Relaxed surfaces of Li3SeNa4 (P4/nmm)

Miller indices refer to the conventional cell with roughly a = 4.2 Å, c = 25.3 Å. A slab's termination, or an adsorbate's site, needn't be the most stable one. Unless it was free, the lattice is the bulk crystal's, which may come from another functional.

A (001) slab (6 Li, 8 Na and 2 Se atoms, net moment 0.3 μB), relaxed in r2SCAN with the first 9 atoms held:
16
Lattice="4.1764 0 0 0 4.1764 0 0 0 39.4839" pbc="T T F"
Na 1.044 1.044 13.877
Na 3.132 3.132 16.061
Na 1.044 1.044 18.2
Na 3.132 3.132 20.447
Li 3.132 1.044 23.25
Li 1.044 3.132 23.25
Se 1.044 1.044 24.749
Li 3.132 1.044 26.26
Li 1.044 3.132 26.26
Na 3.132 3.132 7.451
Na 1.044 1.044 9.638
Na 3.132 3.132 11.763
Se 3.132 3.132 27.768
Li 3.132 1.044 29.231
Li 1.044 3.132 29.231
Na 1.044 1.044 31.849

A (001) slab (6 Li, 8 Na and 2 Se atoms, net moment 1 μB), relaxed in r2SCAN with the first 10 atoms held:
16
Lattice="4.1764 0 0 0 4.1764 0 0 0 39.5475" pbc="T T F"
Na 1.044 1.044 13.877
Na 3.132 3.132 16.124
Li 3.132 1.044 18.927
Li 1.044 3.132 18.927
Se 1.044 1.044 20.427
Li 3.132 1.044 21.938
Li 1.044 3.132 21.938
Se 3.132 3.132 23.449
Li 3.132 1.044 24.948
Li 1.044 3.132 24.948
Na 3.132 3.132 7.447
Na 1.044 1.044 9.647
Na 3.132 3.132 11.788
Na 1.044 1.044 27.728
Na 3.132 3.132 29.899
Na 1.044 1.044 32.049
